Relaxed structures from a DFT study of randomly placed Al vacancies in AuAl2 (Fm-3m); 5.8 per 100 lattice sites, or 9% of the Al sites

They can include metastable forms, forms that only their symmetry keeps from distorting, and reference structures, such as a clean host or a free molecule. Many lattices were held, and may come from another functional. Learned potentials proposed many of the starting structures, and made any amorphous part.

A periodic cell (126 Al and 69 Au atoms), relaxed in PBEsol with the lattice free:
195
Lattice="5.9872 -9.0316 9.0381 -11.8935 -8.9662 -3.0011 8.8852 -8.952 -11.9071" pbc="T T T"
Al -1.522 -16.464 -13.417
Au 5.901 -11.946 -11.979
Au -0.01 -17.908 -11.934
Au -3.013 -14.958 -11.945
Au 2.967 -14.921 -11.931
Al 4.469 -13.459 -10.454
Al 7.431 -10.487 -10.458
Al -1.481 -19.452 -10.449
Al 1.459 -19.413 -10.404
Al -4.451 -16.448 -10.434
Al -1.534 -16.404 -10.419
Al 1.472 -16.42 -10.433
Al 4.445 -16.417 -10.418
Al 1.443 -13.432 -10.437
Al 4.417 -10.475 -10.448
Au -5.899 -14.944 -8.961
Au 8.902 -11.973 -8.952
Au 5.947 -9.005 -8.952
Au -0.016 -20.925 -8.901
Au -2.98 -17.992 -8.926
Au 2.956 -17.919 -8.92
Au 5.958 -14.977 -8.903
Au -0.033 -14.939 -8.948
Au 2.978 -11.966 -8.918
Au -2.934 -11.874 -8.852
Al -4.422 -13.457 -7.484
Al -7.423 -13.4 -7.483
Al 1.45 -13.438 -7.45
Al 4.48 -7.463 -7.457
Al 1.463 -22.429 -7.386
Al -1.5 -19.45 -7.392
Al 1.485 -19.433 -7.408
Al 4.435 -19.436 -7.426
Al -4.442 -16.456 -7.444
Al 4.493 -16.48 -7.393
Al 7.486 -16.482 -7.4
Al -1.508 -16.448 -7.43
Al 1.459 -16.443 -7.426
Al 4.459 -13.472 -7.44
Al 7.475 -13.5 -7.429
Al 10.368 -13.463 -7.42
Al -1.511 -13.438 -7.446
Al 4.463 -10.483 -7.421
Al 7.416 -10.472 -7.424
Al -4.487 -10.42 -7.43
Al 1.438 -10.449 -7.423
Au 2.974 -20.942 -5.934
Au 5.999 -18.04 -5.923
Au -0.013 -17.949 -5.902
Au -2.986 -14.981 -5.9
Au 2.952 -14.955 -5.942
Au 8.933 -14.985 -5.898
Au -5.907 -11.975 -5.948
Au 5.971 -11.999 -5.927
Au -0.023 -11.943 -5.933
Au 2.994 -8.958 -5.936
Au -2.988 -8.918 -5.943
Al -7.404 -10.421 -4.572
Al 4.465 -16.48 -4.459
Al -7.444 -13.444 -4.481
Al -10.401 -10.485 -4.522
Al -4.421 -10.432 -4.465
Al -1.525 -10.439 -4.479
Al 4.483 -7.461 -4.469
Al -1.528 -7.442 -4.464
Al 1.466 -7.407 -4.453
Al 7.412 -22.52 -4.362
Al 4.427 -22.447 -4.365
Al -1.474 -19.473 -4.386
Al 1.483 -19.468 -4.399
Al 4.455 -19.492 -4.386
Al 10.397 -19.478 -4.395
Al -4.444 -16.498 -4.4
Al -1.499 -16.465 -4.394
Al 1.487 -16.461 -4.422
Al 7.457 -16.513 -4.416
Al 10.369 -16.491 -4.38
Al 13.369 -16.446 -4.4
Al -4.452 -13.462 -4.433
Al -1.487 -13.461 -4.44
Al 1.465 -13.459 -4.446
Al 4.468 -13.492 -4.429
Al 7.437 -13.476 -4.401
Al 10.422 -13.493 -4.402
Al 4.465 -10.484 -4.442
Al 7.437 -10.503 -4.392
Al 1.468 -10.424 -4.448
Al 1.517 -22.442 -4.346
Al 7.425 -19.522 -4.347
Au 2.946 -11.968 -2.953
Au -8.907 -11.937 -3.014
Au -5.929 -8.975 -2.992
Au 3.007 -5.973 -2.989
Au 0.016 -20.966 -2.863
Au 5.912 -20.995 -2.861
Au -2.952 -18.004 -2.874
Au 2.979 -17.959 -2.929
Au 8.877 -18.013 -2.856
Au -5.97 -14.963 -2.943
Au 0.007 -14.955 -2.915
Au 5.962 -15.003 -2.934
Au 11.895 -14.979 -2.866
Au -2.958 -11.977 -2.926
Au 8.929 -12.004 -2.882
Au 5.937 -8.973 -2.931
Au -0.041 -8.94 -2.946
Au -2.979 -5.97 -2.939
Al 4.466 -13.476 -1.456
Al -7.503 -13.448 -1.483
Al -10.41 -10.486 -1.526
Al -7.423 -10.484 -1.504
Al -4.439 -10.444 -1.465
Al -4.461 -7.482 -1.509
Al -1.528 -7.474 -1.456
Al 1.505 -7.455 -1.471
Al 4.456 -7.488 -1.452
Al -7.412 -7.441 -1.543
Al -1.479 -4.457 -1.515
Al 1.471 -4.462 -1.532
Al 1.554 -19.535 -1.381
Al 4.463 -19.474 -1.37
Al -4.469 -16.46 -1.448
Al -1.456 -16.485 -1.398
Al 1.511 -16.469 -1.429
Al 4.491 -16.525 -1.419
Al 7.418 -16.483 -1.388
Al 10.413 -16.523 -1.391
Al 13.36 -16.493 -1.395
Al -4.443 -13.486 -1.432
Al -1.468 -13.457 -1.375
Al 1.509 -13.486 -1.4
Al 7.435 -13.509 -1.39
Al 10.41 -13.492 -1.36
Al -1.466 -10.498 -1.424
Al 1.46 -10.468 -1.434
Al 4.469 -10.512 -1.437
Al 7.421 -10.491 -1.414
Al -1.467 -19.494 -1.317
Al 7.404 -19.526 -1.328
Au -5.948 -11.976 0.017
Au 2.953 -9.003 0.024
Au -0.006 -5.975 -0.024
Au 0.05 -17.978 0.079
Au 5.95 -17.979 0.148
Au -2.942 -14.981 0.057
Au 3.013 -14.997 0.052
Au 8.918 -15.009 0.121
Au 0.045 -11.984 0.092
Au 5.943 -11.997 0.093
Au -2.933 -8.976 0.064
Al -4.424 -16.493 1.54
Al -7.43 -13.475 1.505
Al -4.387 -13.46 1.527
Al -4.416 -10.507 1.527
Al -1.404 -10.507 1.547
Al 4.376 -10.494 1.544
Al 1.478 -7.466 1.503
Al 4.404 -7.505 1.541
Al -1.472 -4.503 1.462
Al -1.453 -16.477 1.565
Al 1.532 -16.48 1.603
Al 4.455 -16.491 1.596
Al 1.456 -13.497 1.582
Al 4.444 -13.496 1.573
Al 7.437 -13.488 1.615
Al 10.47 -13.521 1.637
Al 7.419 -10.516 1.614
Al -1.39 -7.508 1.55
Al 7.455 -16.499 1.653
Au -2.941 -17.978 3.044
Au -5.936 -14.971 2.993
Au 0.017 -14.999 3.049
Au -2.899 -11.993 3.035
Au 0.116 -9.025 3.044
Au 5.912 -8.972 3.032
Au 2.923 -5.994 3.019
Au 5.949 -14.956 3.107
Au 2.915 -12.011 3.051
Au 8.907 -12.031 3.121
Al -4.46 -16.479 4.5
Al -4.407 -13.506 4.509
Al -1.421 -13.536 4.54
Al 4.402 -13.477 4.55
Al -1.356 -10.577 4.509
Al 4.438 -10.481 4.503
Al 7.468 -10.484 4.538
Al 4.402 -7.476 4.517
Al -1.407 -16.504 4.557
Al 1.51 -10.555 4.588
Au -2.999 -15.026 6.026
Au 5.951 -11.99 5.985
Au 2.981 -8.977 6.027
Au 0.03 -12.074 6.092
Al 4.465 -10.499 7.49
Au 5.965 -9.025 8.994

A periodic cell (126 Al and 69 Au atoms), relaxed in PBEsol with the lattice free:
195
Lattice="9.0537 8.9814 -6.0121 -11.9789 8.9051 -2.9813 -0.0058 8.8899 14.8839" pbc="T T T"
Al -1.422 16.346 -7.512
Al -4.433 16.413 -7.533
Au 0.056 11.963 -6.05
Au -2.967 14.927 -6.007
Al 4.543 7.535 -4.51
Al -4.468 10.414 -4.486
Al -1.412 10.491 -4.501
Al 1.59 10.466 -4.534
Al 7.566 10.459 -4.538
Al 4.552 13.31 -4.533
Al -7.465 13.39 -4.502
Al -4.46 13.429 -4.517
Al -1.453 13.429 -4.545
Al 1.561 13.393 -4.536
Al -4.455 16.404 -4.503
Al -1.443 16.391 -4.511
Al 1.559 16.354 -4.539
Au 6.067 8.997 -3.055
Au 3.041 6.014 -2.994
Au -5.985 8.905 -2.994
Au 0.066 9.001 -3.014
Au -8.954 11.883 -3.004
Au -2.972 11.925 -3.024
Au 3.05 11.885 -3.001
Au -5.992 14.927 -3.042
Au 0.062 14.886 -3.017
Au -2.951 17.88 -2.999
Al -1.458 13.403 -1.553
Al -4.491 4.449 -1.522
Al -1.464 4.501 -1.487
Al 1.556 4.5 -1.521
Al -7.477 7.342 -1.51
Al -4.502 7.388 -1.501
Al -1.423 7.491 -1.501
Al 1.537 7.527 -1.505
Al 4.528 7.558 -1.549
Al -10.474 10.386 -1.524
Al -7.485 10.377 -1.496
Al -4.462 10.419 -1.522
Al -1.475 10.412 -1.51
Al 4.558 10.447 -1.517
Al 7.537 10.475 -1.54
Al -7.46 13.426 -1.52
Al -4.5 13.401 -1.541
Al 1.542 13.356 -1.522
Al 4.544 13.366 -1.502
Al -4.489 16.382 -1.531
Al -1.444 16.375 -1.517
Al 1.567 16.372 -1.539
Al -4.483 19.327 -1.493
Al -1.433 19.374 -1.513
Au 0.022 11.896 -0.056
Au -2.947 2.969 -0.037
Au -5.989 5.877 -0.001
Au 0.06 5.985 0.011
Au -8.989 8.876 -0.017
Au -2.998 8.899 -0.008
Au 3.026 9.022 -0.027
Au -5.99 11.901 -0.026
Au 6.061 11.924 0.018
Au -2.983 14.89 -0.045
Au 3.06 14.88 -0.026
Au -5.997 17.862 -0.018
Au 0.065 17.873 -0.027
Au -2.947 20.831 -0.01
Al 1.572 13.329 1.415
Al -4.5 13.411 1.429
Al -1.484 13.389 1.446
Al -1.445 16.36 1.436
Al 1.548 16.36 1.443
Al 1.554 19.425 1.413
Al -1.476 4.447 1.49
Al 1.528 4.456 1.488
Al -4.49 7.387 1.481
Al -1.513 7.409 1.496
Al 1.55 7.534 1.509
Al 4.496 7.519 1.492
Al -10.486 10.371 1.497
Al -7.485 10.399 1.469
Al -4.509 10.391 1.472
Al -1.469 10.42 1.456
Al 1.493 10.418 1.505
Al -10.46 13.401 1.504
Al -7.498 13.421 1.487
Al 4.543 13.368 1.483
Al 7.541 13.425 1.512
Al -4.539 16.356 1.465
Al 4.535 16.414 1.465
Al -4.475 19.337 1.476
Al -1.467 19.365 1.462
Au 3.064 11.844 2.935
Au -3.013 11.92 2.929
Au 0.083 14.833 2.906
Au -2.955 17.81 2.933
Au 3.001 17.921 2.923
Au 0.044 20.867 2.907
Au -2.945 23.806 2.896
Au 0.029 2.975 2.982
Au -3.018 5.89 2.99
Au 3.017 5.996 2.968
Au -5.988 8.876 2.959
Au -0.032 8.918 2.992
Au -8.988 11.872 2.985
Au -5.982 14.86 2.967
Au 6.02 14.917 2.972
Au -5.978 20.799 2.981
Al -4.48 10.389 4.443
Al 1.549 13.293 4.431
Al -1.434 13.357 4.392
Al 4.541 13.374 4.432
Al -4.495 16.323 4.44
Al -1.441 16.34 4.411
Al 1.557 16.36 4.401
Al 7.584 16.409 4.391
Al 4.503 16.46 4.43
Al -7.489 19.234 4.45
Al -4.459 19.296 4.401
Al -1.45 19.389 4.402
Al 1.546 19.395 4.438
Al -4.386 22.303 4.413
Al -1.497 4.422 4.484
Al -4.511 7.4 4.49
Al -1.498 7.418 4.489
Al 1.504 7.46 4.476
Al -7.489 10.371 4.457
Al -1.493 10.415 4.456
Al 4.466 10.352 4.461
Al -10.492 13.335 4.531
Al -7.493 13.424 4.459
Al -4.488 13.375 4.462
Al 7.546 13.384 4.458
Au 3.069 20.882 5.839
Au 2.974 8.91 5.946
Au -5.992 11.878 5.924
Au 0.023 11.876 5.932
Au -2.924 14.832 5.912
Au 3.029 14.864 5.905
Au -5.929 17.831 5.925
Au 0.055 17.857 5.881
Au 6.078 17.854 5.899
Au -2.991 20.785 5.904
Au 0.067 23.759 5.859
Au -0.026 5.917 5.999
Au -3.008 8.91 5.966
Au -9.023 14.823 5.965
Al -1.452 22.317 7.311
Al -1.481 10.4 7.433
Al 1.521 10.393 7.444
Al -7.506 13.424 7.431
Al -4.493 13.373 7.4
Al -1.445 13.387 7.433
Al 1.533 13.365 7.404
Al 4.522 13.382 7.414
Al -10.45 16.337 7.437
Al -4.44 16.338 7.399
Al 7.564 16.346 7.397
Al -1.446 16.367 7.383
Al 1.537 16.38 7.381
Al 4.54 16.396 7.369
Al -7.511 19.263 7.394
Al -4.476 19.306 7.433
Al -1.423 19.356 7.354
Al 1.596 19.416 7.358
Al 4.551 19.369 7.353
Al -4.447 22.313 7.383
Al -1.529 7.415 7.463
Al 1.536 7.42 7.451
Al -4.502 10.403 7.503
Au 0.007 8.914 8.925
Au -2.975 11.913 8.905
Au 3.027 11.901 8.907
Au -5.95 14.891 8.869
Au 0.057 14.891 8.9
Au 6.023 14.888 8.865
Au -8.919 17.775 8.885
Au -2.912 17.867 8.891
Au 3.047 17.867 8.855
Au -5.953 20.806 8.879
Al -10.432 16.237 10.345
Al -1.506 10.411 10.422
Al 1.526 13.338 10.418
Al -7.489 13.38 10.363
Al -4.481 13.358 10.403
Al -1.441 13.367 10.392
Al 4.515 13.402 10.394
Al -7.467 16.282 10.379
Al -4.442 16.36 10.374
Al -1.442 16.359 10.39
Al 1.571 16.395 10.395
Al -7.451 19.309 10.363
Au -11.929 17.759 11.849
Au 0.027 11.89 11.91
Au -2.937 14.871 11.883
Al 1.535 10.366 13.311
Al -1.466 10.368 13.358

A periodic cell (126 Al and 69 Au atoms), relaxed in PBEsol with the lattice free:
195
Lattice="11.9195 -2.9846 8.9562 2.9868 14.9278 -0.0077 -5.9956 2.9823 14.9742" pbc="T T T"
Al 1.495 1.467 1.504
Al 1.472 4.495 1.506
Al 1.498 10.438 1.464
Au 2.95 -0.037 2.963
Au -0.008 2.955 3.003
Au 2.977 5.974 2.965
Au 3.016 11.959 2.976
Al 4.434 1.459 4.44
Al 4.451 4.435 4.427
Al 4.461 7.488 4.437
Al -1.476 1.463 4.509
Al 1.465 4.47 4.462
Al 1.493 7.446 4.452
Al 7.444 7.476 4.482
Al 1.528 10.443 4.482
Al 4.507 10.465 4.48
Al 7.443 10.469 4.509
Al 1.505 13.446 4.455
Al 7.433 13.421 4.507
Al 4.473 13.472 4.467
Au 2.962 2.973 5.922
Au 5.93 5.929 5.909
Au 0.002 11.929 5.944
Au 5.952 0.01 5.964
Au 8.952 3.011 5.988
Au -0.005 5.976 6.005
Au 3.005 8.964 5.975
Au 8.92 8.99 5.965
Au 5.967 11.928 6.028
Au 2.975 14.887 6.003
Al 7.452 -1.489 7.448
Al 1.475 1.494 7.438
Al 10.415 1.463 7.437
Al -1.485 1.488 7.479
Al 4.425 1.47 7.454
Al 7.46 1.486 7.47
Al 1.472 4.442 7.473
Al -1.5 4.47 7.498
Al 4.465 4.464 7.454
Al 7.419 4.496 7.476
Al 10.427 4.506 7.477
Al -1.499 7.444 7.503
Al 1.497 7.493 7.474
Al 4.512 7.454 7.455
Al 7.431 7.484 7.457
Al 10.395 7.505 7.47
Al 1.491 10.435 7.519
Al 4.488 10.439 7.501
Al 10.394 10.468 7.458
Al 1.464 13.385 7.506
Al 4.493 13.439 7.498
Al 7.439 13.438 7.485
Au 11.9 3.01 8.949
Au 2.983 5.963 8.931
Au 11.909 8.972 8.941
Au 8.929 11.961 8.948
Au 2.942 0.028 9.006
Au 8.991 -0.045 8.983
Au -0.019 2.969 9.003
Au 5.93 2.963 8.96
Au 8.914 5.984 8.957
Au -0.01 8.961 9.015
Au 5.991 8.965 8.961
Au 2.981 11.929 8.98
Au 0.006 14.919 8.973
Al 7.464 1.502 10.449
Al 4.488 7.48 10.42
Al 10.395 7.462 10.447
Al 7.444 10.439 10.433
Al 10.39 10.421 10.426
Al 13.451 10.42 10.427
Al 10.464 -1.561 10.487
Al 7.437 -1.485 10.462
Al -1.523 1.461 10.494
Al 1.476 1.51 10.518
Al 4.451 1.504 10.479
Al 10.441 1.512 10.46
Al -1.506 4.441 10.515
Al 1.496 4.495 10.498
Al 4.464 4.496 10.459
Al 7.444 4.507 10.455
Al 10.451 4.514 10.477
Al 1.488 7.443 10.474
Al -1.483 7.472 10.506
Al -1.492 10.472 10.497
Al 4.471 10.461 10.472
Al -1.527 13.436 10.468
Al 1.489 13.386 10.504
Al 4.442 13.434 10.535
Al 7.419 13.427 10.46
Au 5.95 0.006 11.946
Au 5.951 5.99 11.945
Au 11.948 5.997 11.942
Au 2.964 8.963 11.92
Au 11.88 11.914 11.927
Au -3.007 2.944 12.003
Au 2.975 3.016 11.99
Au 8.947 2.981 11.96
Au -0.012 5.928 11.998
Au -3.02 8.934 11.967
Au 8.907 8.947 11.952
Au -0.045 11.965 12.004
Au 5.954 11.96 11.982
Au 2.991 14.951 12.012
Al 7.447 1.481 13.445
Al 7.461 4.505 13.443
Al 10.455 4.485 13.437
Al 1.459 7.457 13.433
Al 4.449 7.477 13.398
Al 7.435 7.462 13.443
Al 10.399 7.453 13.431
Al 10.413 10.448 13.448
Al 1.484 10.456 13.417
Al 4.419 10.528 13.446
Al -1.507 1.511 13.499
Al 1.499 1.522 13.511
Al 4.439 1.484 13.476
Al 10.434 1.47 13.479
Al -4.499 4.412 13.48
Al -1.507 4.476 13.499
Al 4.44 4.47 13.472
Al -1.5 7.444 13.472
Al -1.528 10.435 13.461
Al 7.395 10.428 13.47
Al 1.521 13.442 13.451
Al 7.436 13.428 13.451
Al 10.42 13.427 13.455
Al -1.518 13.504 13.486
Au 5.971 2.981 14.938
Au -3.054 5.997 14.944
Au 2.987 6.001 14.91
Au 5.874 8.934 14.945
Au -0.015 8.971 14.946
Au 8.913 -0.009 14.969
Au -0.005 3.011 14.993
Au 8.956 5.983 14.98
Au -3.003 11.939 14.953
Au 8.925 11.917 14.953
Au 2.937 11.967 14.983
Au 0.007 14.942 14.958
Au 5.962 14.879 14.953
Au -3.01 17.888 14.962
Al 1.487 1.5 16.435
Al -1.554 4.482 16.439
Al 4.419 4.472 16.431
Al 1.454 7.403 16.423
Al -1.522 7.469 16.42
Al 7.418 7.475 16.441
Al 1.446 10.436 16.448
Al -1.55 10.456 16.448
Al -1.525 13.479 16.444
Al 4.442 13.455 16.425
Al 4.45 1.512 16.474
Al 7.44 1.502 16.482
Al 7.436 4.472 16.458
Al 4.414 7.447 16.474
Al 10.459 7.482 16.46
Al 7.404 10.439 16.485
Al 10.412 10.436 16.453
Al 4.44 10.461 16.45
Al 7.423 13.394 16.477
Al 10.413 13.418 16.451
Al 1.459 13.456 16.47
Al 1.457 16.462 16.453
Au 5.923 0 17.929
Au 2.941 3.001 17.905
Au -0.043 5.929 17.916
Au 5.93 5.968 17.935
Au 2.932 8.96 17.94
Au 8.914 8.957 17.945
Au -0.027 11.951 17.923
Au 2.945 14.956 17.948
Au 8.953 2.976 17.986
Au 5.921 11.932 17.977
Al 1.507 1.521 19.432
Al 4.42 4.442 19.428
Al 1.47 4.469 19.411
Al 7.398 4.467 19.426
Al 1.466 7.424 19.407
Al 4.45 7.461 19.435
Al 4.449 10.447 19.444
Al 7.438 13.445 19.447
Al 4.448 13.459 19.445
Al 7.373 1.464 19.469
Al 7.415 7.522 19.456
Al 10.382 13.42 19.472
Au 5.931 2.989 20.939
Au 8.91 11.905 20.928
Au 5.938 14.937 20.929
Au 5.901 8.979 20.951
Al 4.471 1.464 22.373
Al 7.398 4.5 22.44
Al 7.419 7.484 22.438
Al 7.405 10.449 22.41
Al 7.451 13.412 22.403
